Relaxed structures from a DFT study of these cases:
- MoO2Br2 adsorbed on a full inhibitor layer of acetylacetone (enol) (bound by Hacac → C5H7O2* + ½ H2; 3.3 per nm²) on bare Mo(110)
- the reaction MoO2Br2 → MoOBr2* + O* at a full inhibitor layer of acetylacetone (enol) (bound by Hacac → C5H7O2* + ½ H2; 3.3 per nm²) on bare Mo(110)
- the reaction [C5H7O2]* + MoO2Br2 → Br* + [C5H7O2]MoO2Br* at a full inhibitor layer of acetylacetone (enol) (bound by Hacac → C5H7O2* + ½ H2; 3.3 per nm²) on bare Mo(110)
- the reaction MoO2Br2 → MoO2Br* + Br* at a full inhibitor layer of acetylacetone (enol) (bound by Hacac → C5H7O2* + ½ H2; 3.3 per nm²) on bare Mo(110)
- MoO2Br2 adsorbed on a full inhibitor layer of acetylacetone (enol) (bound by Hacac → C5H7O2* + ½ H2; 3.3 per nm²), less one molecule per cell, on bare Mo(110)

They can include metastable forms and reference structures, such as a clean host or a free molecule. Learned potentials proposed many of the starting structures, and made any amorphous part.

A slab (Br2C25H35Mo89O12), relaxed in r2SCAN+rVV10 with the first 44 atoms held:
163
Lattice="12.9631 0 0 -6.1003 11.8623 0 0 0 27.5" pbc="T T F"
Mo 6.482 0 6
Mo 9.15 0.539 6
Mo 11.819 1.078 6
Mo 1.525 1.618 6
Mo 4.194 2.157 6
Mo 6.863 2.696 6
Mo 9.532 3.235 6
Mo -0.762 3.774 6
Mo 1.906 4.314 6
Mo 4.575 4.853 6
Mo 7.244 5.392 6
Mo -3.05 5.931 6
Mo -0.381 6.47 6
Mo 2.288 7.01 6
Mo 4.957 7.549 6
Mo 7.625 8.088 6
Mo -2.669 8.627 6
Mo 0 9.166 6
Mo 2.669 9.706 6
Mo 5.338 10.245 6
Mo -4.957 10.784 6
Mo -2.288 11.323 6
Mo 0 0 8.223
Mo 2.669 0.539 8.223
Mo 5.338 1.078 8.223
Mo 8.007 1.618 8.223
Mo 10.676 2.157 8.223
Mo 0.381 2.696 8.223
Mo 3.05 3.235 8.223
Mo 5.719 3.774 8.223
Mo 8.388 4.314 8.223
Mo -1.906 4.853 8.223
Mo 0.763 5.392 8.223
Mo 3.431 5.931 8.223
Mo 6.1 6.47 8.223
Mo 8.769 7.01 8.223
Mo -1.525 7.549 8.223
Mo 1.144 8.088 8.223
Mo 3.813 8.627 8.223
Mo 6.482 9.166 8.223
Mo -3.813 9.706 8.223
Mo -1.144 10.245 8.223
Mo 1.525 10.784 8.223
Mo 4.194 11.323 8.223
Mo 9.147 0.528 10.441
Mo 11.829 1.089 10.435
Mo 4.26 2.142 10.384
Mo 6.871 2.692 10.415
Mo 9.527 3.268 10.449
Mo -0.776 3.779 10.442
Mo 1.878 4.304 10.439
Mo 4.604 4.868 10.436
Mo 7.648 8.055 10.446
Mo -2.71 8.64 10.429
Mo -0.006 9.186 10.444
Mo 5.338 10.239 10.443
Mo 1.521 1.609 10.453
Mo 7.262 5.398 10.483
Mo -3.031 5.943 10.47
Mo -0.394 6.457 10.453
Mo 2.281 7.028 10.517
Mo 4.943 7.551 10.466
Mo 2.698 9.719 10.488
Mo -4.977 10.774 10.478
Mo -2.316 11.315 10.47
Mo 0.414 11.852 10.465
Mo 5.362 1.149 12.541
Mo 3.176 3.216 12.453
Mo 6.451 9.038 12.548
Mo 12.887 0.052 12.62
Mo 2.722 0.559 12.582
Mo 10.727 2.134 12.582
Mo 8.325 4.26 12.584
Mo 3.372 5.914 12.65
Mo -1.577 7.706 12.58
Mo 1.144 8.143 12.565
Mo -1.18 10.231 12.588
Mo 8.024 1.621 12.65
Mo 0.779 5.337 12.701
Mo 6.113 6.364 12.73
Mo 1.485 10.788 12.652
Mo 4.212 11.29 12.673
Mo 5.835 3.761 12.783
Mo -1.867 4.84 12.816
Mo 8.903 7.027 12.831
Mo 3.862 8.674 12.768
Mo -3.905 9.732 12.83
Mo 0.411 2.729 12.856
O -0.05 6.993 13.905
O -4.679 11.553 13.975
O 9.422 5.238 14.102
O 4.524 6.844 14.102
O 2.712 11.816 14.109
O -1.57 3.273 14.231
O 5.668 11.252 14.235
O 2.11 5.736 14.27
O 2.345 8.568 14.392
O 0.106 10.279 14.351
C -1.151 6.169 14.482
C 9.213 2.295 14.617
O 1.025 2.518 14.623
Mo 2.395 3.886 14.647
C -2.33 7.131 14.575
C 7.31 9.491 14.589
C 5.884 9.929 14.604
C 8.358 1.129 14.749
C 10.667 2.188 14.733
C 5.248 5.783 14.703
Br 3.927 1.229 14.808
C -4.529 10.423 14.823
O 6.112 3.243 14.886
C 9.372 6.461 14.875
H 8.741 3.18 15.055
H 6.924 7.041 15.197
H -2.165 7.998 15.221
H 7.445 8.624 15.223
C 4.43 4.746 15.448
C -0.019 9.83 15.565
H -2.106 10.128 15.562
H 0.177 4.991 15.738
C 6.268 6.31 15.661
C 2.042 8.442 15.65
H 6.555 0.52 15.771
H -0.618 1.374 15.803
C 5.298 3.666 15.766
C -0.711 5.614 15.812
H 4.072 9.919 15.773
C 11.281 1.556 15.938
C 5.123 9.64 15.871
C 7.566 0.86 15.983
H 6.881 5.473 15.969
H 3.742 7.231 16.084
H 10.768 0.627 16.179
H -1.497 4.978 16.22
H 5.197 8.599 16.154
C 0.932 9.061 16.208
C -1.281 10.155 16.274
C -4.317 10.791 16.266
H 4.001 5.178 16.357
C 9.075 6.3 16.353
H -3.508 11.498 16.417
H -0.504 6.426 16.521
C 2.822 7.545 16.549
H 8.082 0.09 16.569
H 7.514 1.764 16.58
H 8.666 5.314 16.57
H 5.807 6.735 16.564
H -5.233 11.264 16.639
H 2.222 6.649 16.749
H 8.378 7.048 16.731
H 5.554 10.247 16.676
H -1.243 11.173 16.677
H 11.164 2.248 16.783
H -2.964 6.4 16.923
H -4.131 9.893 16.859
H -1.47 9.466 17.097
H 5.475 2.043 17.169
C 5.387 3.127 17.156
H 0.729 8.819 17.243
Br 1.965 3.579 17.275
H 3.023 8.032 17.505
H 6.297 3.54 17.609
H 4.528 3.435 17.746

A slab (Br2C25H35Mo89O12), relaxed in r2SCAN+rVV10 with the first 44 atoms held:
163
Lattice="12.9631 0 0 -6.1003 11.8623 0 0 0 27.5" pbc="T T F"
Mo 6.482 0 6
Mo 9.15 0.539 6
Mo 11.819 1.078 6
Mo 1.525 1.618 6
Mo 4.194 2.157 6
Mo 6.863 2.696 6
Mo 9.532 3.235 6
Mo -0.762 3.774 6
Mo 1.906 4.314 6
Mo 4.575 4.853 6
Mo 7.244 5.392 6
Mo -3.05 5.931 6
Mo -0.381 6.47 6
Mo 2.288 7.01 6
Mo 4.957 7.549 6
Mo 7.625 8.088 6
Mo -2.669 8.627 6
Mo 0 9.166 6
Mo 2.669 9.706 6
Mo 5.338 10.245 6
Mo -4.957 10.784 6
Mo -2.288 11.323 6
Mo 0 0 8.223
Mo 2.669 0.539 8.223
Mo 5.338 1.078 8.223
Mo 8.007 1.618 8.223
Mo 10.676 2.157 8.223
Mo 0.381 2.696 8.223
Mo 3.05 3.235 8.223
Mo 5.719 3.774 8.223
Mo 8.388 4.314 8.223
Mo -1.906 4.853 8.223
Mo 0.763 5.392 8.223
Mo 3.431 5.931 8.223
Mo 6.1 6.47 8.223
Mo 8.769 7.01 8.223
Mo -1.525 7.549 8.223
Mo 1.144 8.088 8.223
Mo 3.813 8.627 8.223
Mo 6.482 9.166 8.223
Mo -3.813 9.706 8.223
Mo -1.144 10.245 8.223
Mo 1.525 10.784 8.223
Mo 4.194 11.323 8.223
Mo 11.797 1.082 10.438
Mo 1.501 1.595 10.445
Mo 6.846 2.695 10.421
Mo 1.922 4.304 10.384
Mo 4.592 4.895 10.435
Mo -2.652 8.613 10.408
Mo 0.009 9.168 10.431
Mo -2.281 11.302 10.428
Mo 9.149 0.54 10.483
Mo 4.196 2.14 10.49
Mo 9.533 3.26 10.471
Mo -0.753 3.762 10.5
Mo 7.28 5.417 10.455
Mo -3.019 5.92 10.461
Mo -0.363 6.439 10.465
Mo 2.267 7.02 10.473
Mo 4.955 7.574 10.475
Mo 7.632 8.089 10.451
Mo 2.671 9.719 10.494
Mo 5.338 10.243 10.453
Mo -4.99 10.748 10.46
Mo 0.375 11.858 10.499
Mo -1.513 7.659 12.547
Mo 2.54 0.425 12.591
Mo 7.95 1.667 12.62
Mo 3.065 3.311 12.557
Mo 8.336 4.268 12.586
Mo 3.399 5.901 12.568
Mo 6.201 6.468 12.65
Mo 1.122 8.12 12.616
Mo -3.791 9.538 12.578
Mo 12.735 0.009 12.682
Mo 5.244 1.227 12.731
Mo 0.558 2.801 12.681
Mo 5.788 3.835 12.695
Mo 0.8 5.42 12.657
Mo 3.8 8.685 12.651
Mo 6.504 9.167 12.686
Mo -1.199 10.337 12.691
Mo 1.429 10.787 12.654
Mo 4.074 11.237 12.734
Mo 10.754 2.19 12.752
Mo 8.82 6.975 12.795
Mo -1.891 4.833 12.905
O -0.541 1.601 13.754
O 4.124 0.07 14.001
O 0.074 6.857 14.003
O 8.641 0.039 14.119
O 9.371 5.364 14.096
O 4.665 6.697 14.061
O -4.903 11.613 14.193
O 5.602 2.608 14.371
O 10.949 3.452 14.447
C 4.141 4.438 14.421
O 2.417 8.343 14.381
O 0.226 10.102 14.422
C -4.999 10.209 14.386
O 5.342 11.418 14.41
C 5.26 5.452 14.462
H -2.86 9.652 14.465
Mo 2.797 1.658 14.642
C -1.15 6.17 14.578
C -2.266 7.184 14.566
C 8.041 1.172 14.731
C 8.787 2.405 14.675
C 10.23 2.379 14.875
H 3.257 4.888 14.891
C 9.38 6.59 14.853
C 4.411 3.074 15.018
C 6.75 9.638 14.979
H 8.223 3.23 15.126
C -3.776 9.752 15.111
C 5.535 10.287 15.063
Br 1.13 3.5 15.237
H -2.051 8.031 15.221
H 6.188 0.441 15.576
H 6.648 6.568 15.569
C 2.116 8.182 15.636
H -3.933 8.811 15.615
H 6.891 8.777 15.619
C 6.071 5.656 15.703
C 0.176 9.745 15.67
H 6.768 4.834 15.847
H -3.519 10.543 15.818
C 7.145 0.85 15.879
H 3.543 10.216 15.861
H 11.827 1.519 16.045
C -0.812 5.813 16.015
H -1.535 11.003 16.028
C 10.767 1.752 16.126
H 0.235 5.556 16.128
H 3.887 7.084 16.102
H 2.393 6.178 16.241
C 4.567 9.989 16.152
C 8.973 6.458 16.306
C 1.087 8.874 16.253
H 10.208 0.849 16.364
H -1.409 4.967 16.359
C 2.856 7.156 16.425
H 7.657 0.124 16.524
H 6.962 1.748 16.461
C 4.603 3.039 16.535
H 8.628 5.446 16.509
H 4.655 8.96 16.488
C -0.936 10.255 16.534
H 5.454 5.754 16.604
H 8.184 7.143 16.617
H -1 6.674 16.666
H 5.521 3.552 16.831
H 4.66 2.015 16.9
H -1.583 9.439 16.869
H 10.628 2.462 16.952
H 3.756 3.511 17.036
H -3.131 6.644 16.951
H 4.831 10.638 16.995
Br 2.189 0.788 17.09
H 0.924 8.657 17.301
H -0.514 10.702 17.437
H 2.797 7.356 17.494

A slab (Br2C25H35Mo89O12), relaxed in r2SCAN+rVV10 with the first 44 atoms held:
163
Lattice="12.9631 0 0 -6.1003 11.8623 0 0 0 27.5" pbc="T T F"
Mo 6.482 0 6
Mo 9.15 0.539 6
Mo 11.819 1.078 6
Mo 1.525 1.618 6
Mo 4.194 2.157 6
Mo 6.863 2.696 6
Mo 9.532 3.235 6
Mo -0.762 3.774 6
Mo 1.906 4.314 6
Mo 4.575 4.853 6
Mo 7.244 5.392 6
Mo -3.05 5.931 6
Mo -0.381 6.47 6
Mo 2.288 7.01 6
Mo 4.957 7.549 6
Mo 7.625 8.088 6
Mo -2.669 8.627 6
Mo 0 9.166 6
Mo 2.669 9.706 6
Mo 5.338 10.245 6
Mo -4.957 10.784 6
Mo -2.288 11.323 6
Mo 0 0 8.223
Mo 2.669 0.539 8.223
Mo 5.338 1.078 8.223
Mo 8.007 1.618 8.223
Mo 10.676 2.157 8.223
Mo 0.381 2.696 8.223
Mo 3.05 3.235 8.223
Mo 5.719 3.774 8.223
Mo 8.388 4.314 8.223
Mo -1.906 4.853 8.223
Mo 0.763 5.392 8.223
Mo 3.431 5.931 8.223
Mo 6.1 6.47 8.223
Mo 8.769 7.01 8.223
Mo -1.525 7.549 8.223
Mo 1.144 8.088 8.223
Mo 3.813 8.627 8.223
Mo 6.482 9.166 8.223
Mo -3.813 9.706 8.223
Mo -1.144 10.245 8.223
Mo 1.525 10.784 8.223
Mo 4.194 11.323 8.223
Mo 11.799 1.083 10.437
Mo 1.503 1.594 10.446
Mo 6.848 2.696 10.422
Mo 1.922 4.304 10.385
Mo 4.592 4.895 10.435
Mo -2.652 8.614 10.409
Mo 0.009 9.168 10.431
Mo -2.282 11.302 10.428
Mo 9.148 0.54 10.483
Mo 4.197 2.14 10.488
Mo 9.532 3.26 10.472
Mo -0.752 3.763 10.503
Mo 7.28 5.417 10.456
Mo -3.019 5.919 10.461
Mo -0.362 6.439 10.466
Mo 2.265 7.019 10.474
Mo 4.955 7.574 10.476
Mo 7.631 8.089 10.45
Mo 2.67 9.718 10.496
Mo 5.339 10.243 10.454
Mo -4.99 10.749 10.459
Mo 0.376 11.859 10.5
Mo -1.509 7.66 12.543
Mo 2.539 0.425 12.594
Mo 7.948 1.666 12.623
Mo 3.066 3.311 12.554
Mo 8.336 4.269 12.591
Mo 3.398 5.9 12.568
Mo 1.118 8.118 12.618
Mo -3.792 9.541 12.579
Mo 12.738 0.009 12.683
Mo 5.247 1.225 12.727
Mo 0.557 2.8 12.682
Mo 5.788 3.835 12.695
Mo 0.803 5.419 12.662
Mo 6.203 6.468 12.652
Mo 3.8 8.686 12.65
Mo 6.503 9.169 12.688
Mo -1.197 10.338 12.692
Mo 1.43 10.787 12.655
Mo 4.075 11.236 12.731
Mo 10.756 2.19 12.751
Mo 8.815 6.975 12.792
Mo -1.892 4.837 12.901
O -0.542 1.601 13.755
O 4.127 0.077 14
O 0.084 6.853 14.015
O 8.64 0.046 14.114
O 9.373 5.374 14.098
O 4.667 6.693 14.062
O -4.903 11.622 14.198
O 5.604 2.603 14.368
O 10.949 3.455 14.444
C 4.146 4.435 14.423
O 2.413 8.327 14.38
O 0.228 10.098 14.423
C -4.996 10.216 14.39
O 5.341 11.417 14.408
C 5.264 5.449 14.464
H -2.858 9.652 14.456
Mo 2.797 1.663 14.644
C -1.146 6.174 14.576
C -2.259 7.192 14.562
C 8.039 1.178 14.731
C 8.784 2.413 14.672
C 9.387 6.603 14.85
C 10.228 2.383 14.871
H 3.261 4.884 14.892
C 4.417 3.071 15.022
C 6.755 9.644 14.984
H 8.221 3.237 15.127
C -3.77 9.76 15.109
C 5.534 10.282 15.055
Br 1.129 3.501 15.239
H -2.041 8.039 15.216
H 6.191 0.442 15.583
H 6.638 6.578 15.576
C 2.11 8.166 15.635
H -3.925 8.824 15.622
H 6.897 8.781 15.621
C 6.072 5.659 15.707
C 0.177 9.74 15.67
H 3.529 10.181 15.809
H -3.502 10.556 15.807
C 7.151 0.85 15.882
H 6.779 4.845 15.85
H 11.822 1.52 16.043
C -0.822 5.81 16.015
H -1.527 11.006 16.03
C 10.762 1.753 16.122
H 0.222 5.547 16.137
H 3.875 7.059 16.104
C 4.549 9.967 16.123
H 2.375 6.16 16.237
C 8.975 6.479 16.302
C 1.084 8.864 16.253
H 10.202 0.849 16.356
H -1.428 4.968 16.352
C 2.842 7.135 16.424
H 7.667 0.122 16.521
H 6.971 1.746 16.47
C 4.62 3.039 16.537
H 8.648 5.463 16.515
H 4.643 8.936 16.454
C -0.931 10.256 16.536
H 5.452 5.747 16.607
H 8.172 7.153 16.603
H -1.01 6.671 16.667
H 5.54 3.548 16.827
H 4.675 2.015 16.903
H 10.621 2.461 16.95
H -3.136 6.689 16.949
H -1.581 9.443 16.872
H 3.777 3.514 17.042
H 4.781 10.615 16.974
Br 2.206 0.796 17.093
H 0.92 8.647 17.301
H -0.506 10.702 17.439
H 2.782 7.334 17.494

A slab (Br2C25H35Mo89O12, net moment 0.8 μB), relaxed in r2SCAN+rVV10 with the first 44 atoms held:
163
Lattice="12.9631 0 0 -6.1003 11.8623 0 0 0 27.5" pbc="T T F"
Mo 6.482 0 6
Mo 9.15 0.539 6
Mo 11.819 1.078 6
Mo 1.525 1.618 6
Mo 4.194 2.157 6
Mo 6.863 2.696 6
Mo 9.532 3.235 6
Mo -0.762 3.774 6
Mo 1.906 4.314 6
Mo 4.575 4.853 6
Mo 7.244 5.392 6
Mo -3.05 5.931 6
Mo -0.381 6.47 6
Mo 2.288 7.01 6
Mo 4.957 7.549 6
Mo 7.625 8.088 6
Mo -2.669 8.627 6
Mo 0 9.166 6
Mo 2.669 9.706 6
Mo 5.338 10.245 6
Mo -4.957 10.784 6
Mo -2.288 11.323 6
Mo 0 0 8.223
Mo 2.669 0.539 8.223
Mo 5.338 1.078 8.223
Mo 8.007 1.618 8.223
Mo 10.676 2.157 8.223
Mo 0.381 2.696 8.223
Mo 3.05 3.235 8.223
Mo 5.719 3.774 8.223
Mo 8.388 4.314 8.223
Mo -1.906 4.853 8.223
Mo 0.763 5.392 8.223
Mo 3.431 5.931 8.223
Mo 6.1 6.47 8.223
Mo 8.769 7.01 8.223
Mo -1.525 7.549 8.223
Mo 1.144 8.088 8.223
Mo 3.813 8.627 8.223
Mo 6.482 9.166 8.223
Mo -3.813 9.706 8.223
Mo -1.144 10.245 8.223
Mo 1.525 10.784 8.223
Mo 4.194 11.323 8.223
Mo 11.797 1.08 10.439
Mo 6.848 2.696 10.418
Mo 1.921 4.3 10.385
Mo 4.589 4.894 10.437
Mo -2.651 8.613 10.408
Mo 0.009 9.169 10.429
Mo -2.284 11.305 10.43
Mo 9.15 0.54 10.481
Mo 1.5 1.594 10.451
Mo 4.197 2.139 10.491
Mo 9.533 3.26 10.471
Mo -0.754 3.762 10.495
Mo 7.277 5.415 10.458
Mo -3.02 5.919 10.46
Mo -0.363 6.439 10.46
Mo 2.27 7.023 10.471
Mo 4.956 7.572 10.478
Mo 7.632 8.088 10.451
Mo 2.673 9.719 10.494
Mo 5.341 10.245 10.454
Mo -4.985 10.75 10.46
Mo 0.377 11.858 10.499
Mo 3.045 3.318 12.542
Mo -1.514 7.656 12.544
Mo 2.553 0.439 12.611
Mo 7.95 1.668 12.619
Mo 8.333 4.266 12.586
Mo 0.79 5.436 12.639
Mo 3.393 5.897 12.565
Mo 1.122 8.127 12.616
Mo 3.803 8.688 12.65
Mo -3.791 9.543 12.576
Mo 1.436 10.784 12.648
Mo 12.75 0.012 12.683
Mo 5.26 1.216 12.727
Mo 10.754 2.189 12.747
Mo 0.555 2.83 12.692
Mo 5.778 3.822 12.699
Mo 6.194 6.463 12.654
Mo 6.506 9.167 12.686
Mo -1.199 10.338 12.692
Mo 4.083 11.238 12.733
Mo 8.819 6.974 12.794
Mo -1.892 4.833 12.904
O -0.535 1.605 13.748
O 4.134 0.061 14.007
O 0.076 6.855 14.002
O 8.645 0.035 14.115
O 9.371 5.363 14.094
O 4.658 6.667 14.067
O -4.891 11.612 14.207
O 5.595 2.585 14.374
O 10.947 3.449 14.446
C 4.13 4.403 14.431
O 2.432 8.332 14.379
O 0.238 10.085 14.414
C -4.998 10.206 14.39
O 5.349 11.422 14.409
C 5.25 5.42 14.462
H -2.861 9.638 14.457
C -1.147 6.166 14.575
C -2.262 7.18 14.566
C 8.044 1.165 14.73
Mo 2.805 1.625 14.726
C 8.786 2.4 14.675
C 10.23 2.377 14.874
H 3.246 4.857 14.897
C 9.382 6.589 14.851
C 4.414 3.046 15.047
C 6.75 9.637 14.98
H 8.221 3.222 15.13
C -3.776 9.735 15.106
C 5.535 10.288 15.06
H -2.046 8.026 15.223
Br 1.131 3.432 15.313
H 6.651 6.545 15.544
H 6.193 0.428 15.576
C 2.131 8.169 15.633
H -3.937 8.788 15.597
H 6.887 8.774 15.619
C 6.078 5.632 15.692
C 0.188 9.729 15.664
H 6.78 4.814 15.831
H -3.51 10.513 15.823
C 7.151 0.836 15.878
H 3.541 10.22 15.852
H 11.825 1.515 16.045
C -0.804 5.801 16.007
H -1.526 10.98 16.016
C 10.765 1.75 16.125
H 0.241 5.531 16.111
H 3.901 7.07 16.107
C 4.564 9.991 16.146
H 2.405 6.164 16.239
C 1.1 8.861 16.249
C 8.973 6.455 16.304
H 10.205 0.848 16.363
H -1.409 4.961 16.352
C 2.868 7.142 16.424
H 7.666 0.109 16.518
H 6.969 1.732 16.465
H 8.637 5.441 16.508
H 4.648 8.961 16.48
C -0.925 10.237 16.526
C 4.64 3.031 16.56
H 5.473 5.735 16.601
H 8.178 7.134 16.613
H -0.979 6.662 16.663
H 5.563 3.543 16.836
H 4.698 2.012 16.939
H -1.569 9.42 16.863
H 10.627 2.46 16.951
H -3.134 6.65 16.95
H 4.826 10.639 16.991
H 3.803 3.513 17.068
Br 2.277 0.706 17.152
H 0.935 8.644 17.297
H -0.507 10.69 17.427
H 2.804 7.342 17.493

A slab (Br2C25H35Mo89O12), relaxed in r2SCAN+rVV10 with the first 44 atoms held:
163
Lattice="12.9631 0 0 -6.1003 11.8623 0 0 0 27.5" pbc="T T F"
Mo 6.482 0 6
Mo 9.15 0.539 6
Mo 11.819 1.078 6
Mo 1.525 1.618 6
Mo 4.194 2.157 6
Mo 6.863 2.696 6
Mo 9.532 3.235 6
Mo -0.762 3.774 6
Mo 1.906 4.314 6
Mo 4.575 4.853 6
Mo 7.244 5.392 6
Mo -3.05 5.931 6
Mo -0.381 6.47 6
Mo 2.288 7.01 6
Mo 4.957 7.549 6
Mo 7.625 8.088 6
Mo -2.669 8.627 6
Mo 0 9.166 6
Mo 2.669 9.706 6
Mo 5.338 10.245 6
Mo -4.957 10.784 6
Mo -2.288 11.323 6
Mo 0 0 8.223
Mo 2.669 0.539 8.223
Mo 5.338 1.078 8.223
Mo 8.007 1.618 8.223
Mo 10.676 2.157 8.223
Mo 0.381 2.696 8.223
Mo 3.05 3.235 8.223
Mo 5.719 3.774 8.223
Mo 8.388 4.314 8.223
Mo -1.906 4.853 8.223
Mo 0.763 5.392 8.223
Mo 3.431 5.931 8.223
Mo 6.1 6.47 8.223
Mo 8.769 7.01 8.223
Mo -1.525 7.549 8.223
Mo 1.144 8.088 8.223
Mo 3.813 8.627 8.223
Mo 6.482 9.166 8.223
Mo -3.813 9.706 8.223
Mo -1.144 10.245 8.223
Mo 1.525 10.784 8.223
Mo 4.194 11.323 8.223
Mo 9.16 0.542 10.443
Mo 11.789 1.088 10.447
Mo 6.86 2.668 10.402
Mo 1.904 4.313 10.42
Mo 7.268 5.406 10.448
Mo 7.656 8.068 10.405
Mo -2.681 8.634 10.404
Mo 0.001 9.171 10.435
Mo 5.355 10.242 10.448
Mo -2.29 11.312 10.43
Mo 1.547 1.607 10.465
Mo 4.202 2.142 10.51
Mo 9.522 3.254 10.454
Mo -0.765 3.763 10.456
Mo 4.558 4.847 10.521
Mo -3.01 5.928 10.472
Mo -0.372 6.461 10.456
Mo 2.278 6.999 10.502
Mo 4.965 7.539 10.472
Mo 2.68 9.7 10.478
Mo -4.97 10.803 10.498
Mo 0.39 11.861 10.47
Mo 0.31 2.698 12.519
Mo 8.305 4.296 12.549
Mo -1.545 7.664 12.524
Mo -0.047 0.093 12.626
Mo 5.247 1.096 12.603
Mo 1.161 8.068 12.613
Mo 3.763 8.619 12.603
Mo 6.487 9.082 12.62
Mo -3.807 9.737 12.629
Mo -1.142 10.277 12.607
Mo 1.472 10.797 12.588
Mo 4.149 11.29 12.631
Mo 8.076 1.622 12.674
Mo 5.885 3.738 12.681
Mo 0.769 5.406 12.662
Mo 3.51 5.82 12.692
Mo 6.139 6.53 12.657
Mo 8.838 7.029 12.724
Mo 2.596 0.515 12.754
Mo 10.686 2.232 12.791
Mo 2.905 3.271 12.78
Mo -1.937 4.853 12.81
O -0.013 6.922 13.974
O 5.753 10.835 13.997
O 9.364 5.246 14.133
O 2.571 11.824 14.088
O 5.386 2.383 14.231
O 4.974 6.316 14.309
O 0.34 9.959 14.264
O 1.256 0.255 14.361
O 2.559 8.234 14.375
C 5.295 4.937 14.524
C -1.263 6.255 14.508
C -2.452 7.232 14.486
C 7.749 9.672 14.49
C 4.098 2.767 14.649
C 3.977 4.233 14.58
C 6.275 9.696 14.634
C 8.219 1.149 14.729
C 9.245 2.195 14.736
C -4.375 10.874 14.743
Br 1.048 3.607 14.767
C 9.249 6.538 14.758
C 10.632 1.882 15.123
H 8.881 3.138 15.138
H -2.336 8.127 15.106
H 8.132 8.837 15.069
H 3.311 4.666 15.327
C 0.315 9.705 15.544
H 4.179 11.622 15.506
H 6.387 0.446 15.579
H 7.198 4.872 15.57
H -1.556 10.68 15.59
C 2.309 8.225 15.654
H 4.124 1.019 15.821
C 6.141 4.721 15.76
H 4.529 9.353 15.802
H 11.896 0.33 15.919
C 10.844 0.597 15.888
C 7.309 0.933 15.886
C 3.729 2.031 15.906
O 11.195 2.914 15.895
C 5.612 9.296 15.907
C -0.96 5.966 15.953
H 2.66 1.976 16.095
H 6.017 3.699 16.109
H -0.008 5.467 16.086
C 8.672 6.616 16.146
H 4.005 6.994 16.089
H 5.879 8.267 16.147
H 7.599 6.788 16.165
C 1.28 8.97 16.212
C -3.928 10.882 16.187
H 7.051 1.892 16.331
C -0.895 10.156 16.279
H -1.748 5.349 16.381
H -3.184 11.631 16.425
H -0.919 6.908 16.517
C 3.049 7.263 16.525
H -3.569 9.903 16.496
H 7.809 0.321 16.649
H 5.819 5.396 16.564
H 2.445 6.349 16.609
H 8.881 5.7 16.708
H -3.808 7.435 16.682
H -1.433 9.311 16.714
H 5.91 9.942 16.741
H 4.207 2.503 16.773
H -4.814 11.126 16.785
H 10.49 0.761 16.92
H -0.627 10.821 17.105
H 1.118 8.841 17.275
Mo -0.779 2.717 17.506
H 3.174 7.659 17.533
O 0.263 1.384 17.627
O 0.083 4.114 17.914
Br 10.445 2.521 19.207
